Relaxed surfaces of HgInO2 (R-3m)

Miller indices refer to the conventional cell with roughly a = 3.4 Å, c = 19.4 Å. A slab's termination, or an adsorbate's site, needn't be the most stable one. Unless it was free, the lattice is the bulk crystal's, which may come from another functional.

A (0001) slab (2 Hg, 2 In and 4 O atoms), relaxed in r2SCAN with the first 3 atoms held:
8
Lattice="3.2857 0 0 -1.6428 2.8455 0 0 0 25.6193" pbc="T T F"
Hg 0 1.897 11.652
O 0 1.897 13.967
In 0 0 15.051
O 0 0 7.457
In 1.643 0.948 8.276
O 0 1.897 9.614
O 1.643 0.948 16.064
Hg 1.643 0.948 18.527

A (0 1 -1 11) slab (7 Hg, 7 In and 14 O atoms), relaxed in r2SCAN with the first 10 atoms held:
28
Lattice="3.2857 0 0 1.6428 12.4521 0 0 0 24.8261" pbc="T T F"
O 3.286 11.332 10.663
In 3.286 0.266 11.053
O 1.643 1.652 11.443
Hg 3.286 5.3 11.83
O 1.643 8.947 12.216
In 3.286 10.334 12.606
O 1.643 11.72 12.996
Hg 1.643 2.916 13.383
O 3.286 6.563 13.769
In 1.643 7.95 14.159
Hg 1.643 11.971 7.281
O 1.643 4.026 7.786
In 3.286 5.228 8.35
Hg 3.286 9.79 8.621
O 1.643 6.529 8.834
O 3.286 1.339 9.145
In 1.643 2.631 9.42
O 3.286 4.024 10.177
Hg 1.643 7.964 10.337
O 3.286 9.32 14.445
Hg 3.286 0.3 14.816
O 1.643 4.179 15.045
In 3.286 5.617 15.827
O 1.643 6.885 16.041
O 3.286 1.628 16.363
Hg 3.286 10.784 16.58
In 1.643 2.972 16.847
O 3.286 4.142 17.419
